Relaxed surfaces of Ga4Al2O9 (C2/m)

Miller indices refer to the conventional cell with roughly a = 12.1 Å, b = 9.0 Å, c = 5.7 Å, beta = 104.1°. A slab's termination, or an adsorbate's site, needn't be the most stable one. Unless it was free, the lattice is the bulk crystal's, which may come from another functional.

A (13-2) slab (20 Al, 40 Ga and 90 O atoms), relaxed in r2SCAN+rVV10:
150
Lattice="8.504 0 0 1.0308 17.044 0 0 0 24.3164" pbc="T T F"
O 1.528 1.267 7.839
O 4.891 4.532 7.758
O 2.185 10.176 7.818
O 5.114 12.626 7.831
O 8.163 15.928 7.782
O 1.736 4.473 7.928
O 7.501 4.548 7.943
O 7.684 7.07 7.879
O 4.802 10.024 7.86
O 2.304 15.751 7.938
O 7.827 10.187 7.987
O 5.227 15.727 7.97
Ga 0.028 0.146 8.087
O 4.295 1.112 8.13
Ga 6.175 5.947 8.09
Ga 3.591 11.484 8.075
O 6.961 1.457 8.183
O 1.997 7 8.232
O 4.617 7.121 8.208
Ga 6.289 11.196 8.246
O 2.127 12.729 8.154
O 8.148 12.812 8.231
Al 3.841 16.933 8.22
Al 6.662 16.911 8.228
Ga 3.315 5.517 8.253
Al 0.441 5.731 8.259
Ga 3.378 8.737 8.287
Al 0.786 11.324 8.27
Ga 9.366 14.434 8.286
Ga 6.203 3.243 8.352
Ga 1.503 2.841 8.831
Ga 5.126 14.154 8.914
Ga 7.641 8.574 8.967
O 3.032 2.983 9.89
O 2.894 0.081 10.015
O 8.428 0.129 9.988
O 6.053 5.853 9.996
O 0.677 8.611 9.993
O 3.592 11.419 9.996
O 6.663 14.269 9.96
O 5.756 0.133 10.065
Ga 4.217 1.495 10.085
O 5.863 2.749 10.145
O 8.611 2.777 10.079
O 0.537 5.869 10.06
O 3.394 8.376 10.146
O 0.768 11.509 10.104
O 6.554 11.541 10.07
Al 7.223 1.448 10.161
O 3.318 5.866 10.153
Al 1.862 7.189 10.196
Al 4.848 7.205 10.185
O 6.24 8.504 10.208
Ga 2.383 12.861 10.184
Al 7.86 12.877 10.168
O 0.887 14.106 10.195
O 3.802 14.155 10.221
Ga 2.431 16.957 11.014
Ga 3.184 4.314 11.14
Ga 7.515 5.66 11.059
Ga 5.042 11.331 11.086
Ga 6.685 15.67 11.139
Ga 0.73 10.016 11.176
O 4.446 1.739 12.002
O 7.217 1.657 12.042
Ga 0.399 2.897 11.984
O 1.997 7.359 12.034
O 8.019 13.062 12.017
O 1.509 1.386 12.145
O 4.716 4.421 12.129
O 4.872 7.354 12.091
Al 6.459 8.583 12.092
O 2.356 13.075 12.144
Al 3.949 14.263 12.092
O 8.232 15.785 12.119
Al 5.812 2.965 12.225
O 7.399 4.194 12.226
O 7.555 7.127 12.187
O 2.258 10.162 12.172
O 5.07 12.807 12.198
Al 9.353 14.329 12.224
O 2.442 15.516 12.173
O 1.77 4.189 12.282
Ga 3.368 8.651 12.332
O 7.825 9.809 12.314
O 5.054 9.89 12.274
O 5.283 15.53 12.299
Ga 3.037 1.532 13.14
Ga 7.229 0.217 13.231
Ga 0.583 7.234 13.177
Ga 6.617 12.922 13.177
Ga 4.756 5.888 13.258
Ga 2.367 11.635 13.302
O 6.031 3.043 14.108
Al 7.423 4.343 14.132
Al 1.905 4.359 14.121
O 0.996 14.437 14.095
O 3.911 14.486 14.121
Ga 2.415 15.73 14.132
Al 5.442 15.715 14.148
O 2.999 0.039 14.213
O 5.718 0.007 14.247
O 0.373 3.172 14.17
O 0.449 5.682 14.163
O 3.66 8.771 14.238
O 6.408 8.799 14.171
Al 5.048 10.1 14.155
Ga 8.054 10.053 14.232
O 0.175 0.129 14.32
O 3.09 2.937 14.324
O 3.23 5.679 14.257
O 6.218 5.695 14.321
O 3.843 11.419 14.328
O 6.515 11.414 14.252
O 0.874 11.467 14.302
O 0.735 8.565 14.427
O 6.639 14.323 14.357
Ga 4.63 2.974 15.349
Ga 8.176 14.438 15.402
Ga 2.264 8.707 15.486
Al 2.981 0.224 16.046
Ga 0.389 2.811 16.03
Ga 6.068 8.304 15.964
Ga 3.936 14.158 16.031
Ga 5.982 0.352 16.07
O 7.654 4.426 16.109
O 1.77 4.548 16.085
Al 3.326 5.817 16.057
Ga 0.452 6.03 16.063
O 5.31 10.091 16.133
Al 0.957 11.659 16.096
Al 6.64 11.681 16.089
O 5.154 15.78 16.085
Ga 0.176 0.064 16.241
Ga 6.096 5.6 16.226
O 7.976 10.436 16.186
Ga 3.739 11.402 16.229
O 2.671 15.863 16.162
O 4.444 1.361 16.33
O 8.075 12.865 16.347
O 4.587 4.478 16.437
O 4.77 7 16.373
O 2.031 7.075 16.388
O 2.493 12.841 16.379
O 1.582 1.372 16.499
O 7.469 1.524 16.457
O 2.239 10.281 16.478
O 5.139 12.664 16.534
O 8.188 15.966 16.485
O 7.381 7.016 16.559

A (100) slab (8 Al, 16 Ga and 36 O atoms), relaxed in r2SCAN+rVV10:
60
Lattice="5.7405 0 0 0 8.9348 0 0 0 23.8802" pbc="T T F"
O 2.64 0 7.042
O 0.21 2.913 7.016
O 2.655 2.913 7.001
O 0.21 6.022 7.016
O 2.655 6.022 7.001
O 0.221 0 7.063
Al 1.434 1.466 7.299
Ga 1.435 4.467 7.256
Al 1.434 7.469 7.299
Ga 4.295 0 7.9
Ga 4.299 2.947 7.863
Ga 4.299 5.988 7.863
O 4.291 4.467 8.906
O 4.289 1.487 9.001
O 4.289 7.447 9.001
O 1.454 1.482 9.102
O 1.454 4.467 9.144
O 1.454 7.453 9.102
Ga 1.409 0 10.169
Ga 1.428 2.96 10.169
Ga 1.428 5.974 10.169
Ga 4.382 4.467 10.831
Al 4.355 1.477 10.867
Al 4.355 7.458 10.867
O 3.056 0 11.026
O 5.529 0 11.001
O 5.552 2.926 10.995
O 5.552 6.008 10.995
O 3.04 2.939 11.066
O 3.04 5.996 11.066
O 4.169 1.529 12.814
O 4.169 7.406 12.814
O 1.657 1.541 12.885
O 1.68 4.467 12.879
O 4.153 4.467 12.854
O 1.657 7.394 12.885
Ga 2.827 0 13.049
Al 2.854 2.99 13.014
Al 2.854 5.944 13.014
Ga 0.04 1.507 13.711
Ga 0.059 4.467 13.711
Ga 0.04 7.428 13.711
O 0.014 0 14.736
O 0.015 2.986 14.778
O 0.015 5.949 14.778
O 2.92 2.98 14.88
O 2.92 5.955 14.88
O 2.918 0 14.974
Ga 2.909 1.521 16.017
Ga 2.914 4.467 15.98
Ga 2.909 7.414 16.017
Ga 0.033 0 16.624
Al 0.035 3.002 16.581
Al 0.035 5.933 16.581
O 1.247 4.467 16.818
O 4.569 4.467 16.838
O 1.258 1.555 16.864
O 4.554 1.554 16.879
O 1.258 7.38 16.864
O 4.554 7.38 16.879

A (20-1) slab (12 Al, 24 Ga and 54 O atoms), relaxed in r2SCAN+rVV10:
90
Lattice="8.504 0 0 -3.8104 7.6026 0 0 0 26.8118" pbc="T T F"
O 0.339 5.041 7.039
O -1.168 2.453 7.106
O 1.977 7.548 7.106
Ga 5.8 1.67 7.618
Ga -1.138 4.179 7.6
Ga 0.448 6.747 7.6
O 8.425 0.049 7.817
O 1.524 2.498 7.777
O 3.143 5.121 7.777
O 2.787 0.102 7.88
O 4.305 2.592 7.923
O 5.851 5.065 7.88
Ga 1.609 4.257 8.363
Al 0.014 1.742 8.469
Al 3.143 6.81 8.469
Ga -2.511 6.8 8.704
Al 2.847 1.752 8.77
Al 4.403 4.273 8.77
O -0.21 3.57 9.31
O 1.408 6.191 9.31
O 6.759 1.077 9.351
O 1.25 1.053 9.799
O 2.848 3.492 9.802
O 4.312 6.013 9.799
O 4.014 1.016 10.05
O 5.583 3.559 10.05
O -1.311 6.059 10.056
Ga 5.57 1.811 10.577
Ga -1.342 4.309 10.583
Ga 0.24 6.871 10.583
Ga 1.187 1.052 11.617
Ga 2.736 3.561 11.634
Ga 4.285 6.07 11.617
O 2.698 1.843 12.301
O -0.247 1.969 12.317
O 4.255 4.364 12.301
O 1.281 4.459 12.333
O -2.731 6.936 12.251
O 2.822 6.941 12.317
O 5.459 1.88 12.436
O -1.459 4.353 12.432
O 0.148 6.956 12.432
Ga 6.954 0.957 13.355
Al 3.931 1.089 13.446
Al -0.009 3.521 13.366
Al 5.482 3.601 13.446
Al 1.542 6.033 13.366
Ga -1.481 6.165 13.456
O 5.324 0.165 14.38
O 6.931 2.769 14.38
O 0.014 5.242 14.376
O 2.65 0.181 14.495
O 4.192 2.662 14.479
O 1.218 2.757 14.511
O 5.719 5.152 14.495
O 2.774 5.278 14.511
O 8.204 0.185 14.56
Ga 1.188 1.051 15.195
Ga 2.736 3.561 15.178
Ga 4.286 6.07 15.195
Ga 5.232 0.251 16.229
Ga 6.814 2.812 16.229
Ga -0.097 5.31 16.235
O 6.783 1.062 16.755
O -0.111 3.563 16.762
O 1.459 6.105 16.762
O 1.161 1.109 17.013
O 2.625 3.63 17.009
O 4.223 6.068 17.013
O 4.065 0.931 17.502
O 5.683 3.552 17.502
O -1.287 6.044 17.461
Al 1.07 2.849 18.042
Al 2.626 5.37 18.042
Ga 7.984 0.321 18.108
Al 2.33 0.312 18.343
Al 5.459 5.38 18.343
Ga 3.863 2.865 18.448
O -0.378 2.057 18.932
O 1.167 4.53 18.888
O 2.685 7.019 18.932
O 2.33 2.001 19.035
O 3.949 4.624 19.035
O -2.952 7.073 18.995
Ga 5.025 0.375 19.211
Ga 6.61 2.943 19.211
Ga -0.327 5.452 19.194
O -1.863 4.669 19.706
O -0.315 7.176 19.706
O 5.134 2.081 19.773

A (110) slab (8 Al, 16 Ga and 36 O atoms), relaxed in r2SCAN+rVV10:
60
Lattice="5.7405 0 0 1.4683 7.353 0 0 0 28.1995" pbc="T T F"
O 5.657 0.154 6.985
O 3.571 5.643 7.148
O 3.324 2.607 7.164
Ga 4.729 1.49 7.622
Ga 4.282 4.258 8.006
Al 2.521 6.704 8.012
O 5.825 3.059 8.055
Ga 1.865 2.52 8.335
O 1.555 0.829 9.117
O 4.308 0.953 9.4
O 1.745 5.794 9.381
O 3.051 3.329 9.57
O 4.509 5.35 9.597
Ga 5.857 6.523 9.901
Al 2.916 4.924 10.585
Al 4.16 2.253 10.659
Ga 1.375 0.8 10.987
O 5.543 1.508 11.659
O 4.197 3.831 11.707
O 1.632 4.049 11.691
O 2.987 6.438 11.661
O 2.938 1.521 11.795
O 5.772 6.471 11.761
Ga 5.757 4.7 12.241
Al 4.392 0.56 12.885
Ga 2.731 3.167 12.999
Ga 2.947 6.425 13.497
O 7.084 7.119 14.033
O 4.168 2.076 14.051
O 5.734 4.58 14.076
O 2.943 4.697 14.124
O 4.51 7.201 14.148
O 1.593 2.158 14.167
Ga 5.73 2.853 14.702
Ga 5.946 6.111 15.2
Al 2.817 1.364 15.315
Ga 2.92 4.577 15.959
O 4.271 0.403 16.404
O 2.905 2.806 16.438
O 1.666 0.417 16.54
O 5.691 2.839 16.539
O 1.305 5.228 16.509
O 4.48 5.447 16.493
Ga 5.834 1.125 17.212
Al 4.517 7.024 17.541
Al 5.761 4.354 17.615
Ga 2.82 2.755 18.299
O 4.168 3.928 18.603
O 5.626 5.948 18.629
O 2.901 0.972 18.799
O 1.192 3.483 18.818
O 5.654 1.095 19.083
Ga 6.812 6.757 19.864
O 2.852 6.219 20.144
Al 6.156 2.574 20.188
Ga 4.395 5.02 20.193
Ga 2.48 0.434 20.577
O 5.353 6.67 21.035
O 5.106 3.634 21.052
O 1.551 1.771 21.215

A (001) slab (8 Al, 16 Ga and 36 O atoms), relaxed in r2SCAN+rVV10:
60
Lattice="7.4982 0 0 -2.1749 7.1758 0 0 0 24.4258" pbc="T T F"
O 6.338 0.861 7.094
O 0.52 3.322 7.131
O 2.295 5.714 7.131
O 1.836 0.487 7.691
O 3.56 2.921 7.665
O 5.39 5.278 7.691
Ga 5.086 1.79 7.95
Ga 1.768 2.369 7.981
Al -0.649 4.201 8.021
Ga 3.569 4.796 7.981
Al 1.114 6.578 8.021
Ga -2.129 7.142 8.077
O 4.234 0.52 9.001
O 6.054 2.973 9.001
O 0.298 5.342 8.998
O 1.459 2.545 9.885
O 3.311 5.042 9.885
O 7.224 0.203 9.956
Ga 3.945 0.769 10.77
Ga 5.732 3.177 10.77
Ga -0.023 5.579 10.773
O 2.232 0.2 10.961
O 4.04 2.565 10.951
Ga 2.517 3.696 10.979
O 5.779 4.982 10.961
Al 0.758 1.289 11.083
Al 4.31 6.077 11.083
O -0.579 2.349 11.874
O 1.142 4.715 11.901
O 2.908 7.049 11.874
O -2.119 7.135 12.525
O 1.776 2.325 12.552
O 3.613 4.801 12.552
Al 0.44 3.386 13.342
Al 2.211 5.773 13.342
Ga 6.179 0.979 13.447
O 4.655 2.109 13.475
O -1.034 4.474 13.465
O 0.742 6.868 13.465
Ga 2.964 1.497 13.656
Ga 4.751 3.905 13.656
Ga -0.955 6.271 13.653
O -0.261 2.129 14.541
O 1.471 4.471 14.469
O 3.21 6.808 14.541
O 2.642 1.702 15.424
O 4.461 4.154 15.424
O -1.275 6.508 15.428
Ga 1.151 4.708 16.349
Al 1.846 0.473 16.404
Ga -0.571 2.305 16.445
Al 5.406 5.272 16.404
Ga 2.951 7.054 16.445
Ga 3.61 2.884 16.476
O -0.638 4.187 16.735
O 1.131 6.572 16.735
O 5.135 1.753 16.761
O 0.677 1.352 17.294
O 2.358 3.813 17.332
O 4.226 6.136 17.294

A (131) slab (20 Al, 40 Ga and 90 O atoms), relaxed in r2SCAN+rVV10:
150
Lattice="8.504 0 0 -3.6628 14.0824 0 0 0 25.4378" pbc="T T F"
O 2.874 3.728 6.929
O -0.503 9.23 6.898
O 3.271 13.055 6.934
O 6.002 3.512 7.011
O 0.142 3.685 7.132
O 4.799 8.581 7.072
O -2.135 12.933 7.054
O 2.343 8.169 7.155
O 0.513 12.817 7.203
Ga 0.244 11.027 7.482
Ga -0.199 2.004 7.608
Ga 4.365 3.027 7.616
Ga 4.082 6.983 7.623
Al 1.631 4.639 7.725
Ga 7.107 4.76 7.739
Ga 0.603 7.876 7.696
Al 1.975 13.889 7.731
O 0.254 6.027 7.815
Ga -2.223 9.521 7.821
Ga 4.771 12.563 7.761
Al -0.903 13.95 7.768
O 4.266 1.092 7.855
Al 3.313 9.501 7.898
O 5.822 6.244 8.146
O 1.467 1.349 8.164
O 1.944 10.659 8.236
O 4.715 10.667 8.35
O 6.985 1.164 8.465
O 2.907 5.901 8.451
O -1.07 10.806 8.748
O 4.456 3.718 9.452
O 0.469 8.539 9.492
O -0.744 13.512 9.537
O 1.555 4.037 9.553
O 7.4 4.163 9.576
O 3.493 8.676 9.566
O 6.211 8.726 9.638
O 4.82 13.213 9.562
O 2.044 13.378 9.57
Ga 1.576 2.143 9.825
Ga 6.051 6.855 9.875
Ga 1.962 11.522 9.887
Al 7.305 0.405 10.143
Ga 3.304 5.069 10.125
Al -0.744 9.805 10.246
Al 4.757 9.833 10.348
Ga 4.272 0.391 10.396
Ga 5.963 3.332 10.394
Al 0.245 5.068 10.444
Ga 1.959 8.018 10.428
Ga -2.141 12.669 10.375
O 0.127 1.574 10.82
O 3.075 1.814 10.813
O -0.894 6.464 10.777
O 3.498 11.099 10.806
O 5.888 1.524 10.899
O 1.786 6.208 10.922
O 4.667 6.215 10.906
O -2.254 10.896 10.949
O 0.581 10.921 10.939
O 4.923 9.056 12.028
O -2.023 13.532 12.028
O 3.597 13.81 12.006
O 6.021 4.181 12.056
O 0.464 4.405 12.114
O 3.249 4.425 12.1
O 1.991 8.878 12.068
O -0.739 9.1 12.052
O 0.882 13.782 12.127
Ga -0.867 7.286 12.426
Ga 3.545 11.999 12.41
Ga 3.138 2.611 12.466
Ga 0.414 0.805 12.578
Al 4.832 5.488 12.625
Al 0.792 10.184 12.645
Al 5.859 0.832 12.793
Al 1.819 5.528 12.813
Ga -2.267 10.211 12.86
Ga 7.518 3.73 13.012
Ga 3.513 8.405 12.972
Ga -0.557 13.1 13.028
O 3.402 6.591 13.338
O 6.187 6.611 13.324
O 2.106 11.317 13.311
O 7.39 1.916 13.386
O 1.728 1.96 13.41
O 4.66 2.138 13.37
O 0.63 6.835 13.382
O -0.609 11.289 13.432
O 5.012 11.566 13.41
O 0.401 0.12 14.489
O 6.07 0.095 14.499
O 1.984 4.801 14.532
O 4.865 4.808 14.516
O 0.763 9.492 14.539
O 3.576 9.202 14.625
O -1.98 9.442 14.618
O -0.51 14 14.632
O -0.959 4.552 14.661
Ga 4.692 2.998 15.01
Al 6.406 5.948 14.994
Ga 0.688 7.684 15.044
Ga 2.379 10.625 15.042
Al 1.894 1.183 15.089
Ga 5.129 12.429 15.062
Al 7.395 1.211 15.191
Ga 3.347 5.947 15.313
Al -0.654 10.611 15.295
Ga 0.6 4.161 15.563
Ga 5.075 8.873 15.613
Ga 1.027 13.577 15.551
O 0.44 2.29 15.8
O 3.158 2.34 15.872
O 6.182 2.477 15.946
O -0.749 6.853 15.862
O 5.096 6.979 15.884
O 3.732 11.587 15.901
O 0.945 11.721 15.868
O -1.832 11.885 15.876
O 2.195 7.298 15.986
O 7.721 0.21 16.69
O 3.744 5.115 16.987
O -0.334 9.852 16.972
O 1.936 0.349 17.088
O 4.707 0.357 17.202
O 0.829 4.772 17.292
O 5.184 9.667 17.274
Al 3.338 1.515 17.54
Ga 0.37 1.495 17.616
O 6.397 4.989 17.623
O 2.385 9.924 17.583
Ga 6.048 3.14 17.742
Ga -0.456 6.256 17.698
Al 5.02 6.377 17.712
Al 3.891 11.148 17.67
Al 1.013 11.21 17.706
Ga -1.783 12.535 17.677
Ga 2.569 4.033 17.815
Ga 2.286 7.989 17.822
Ga -1.654 9.012 17.829
Ga 2.744 14.071 17.956
O 2.475 12.281 18.235
O 4.307 2.847 18.283
O 6.509 7.331 18.306
O 1.852 2.435 18.366
O 0.649 7.504 18.427
O 5.123 12.166 18.384
O 7.154 1.786 18.54
O 3.777 7.288 18.508
O -0.283 12.044 18.504
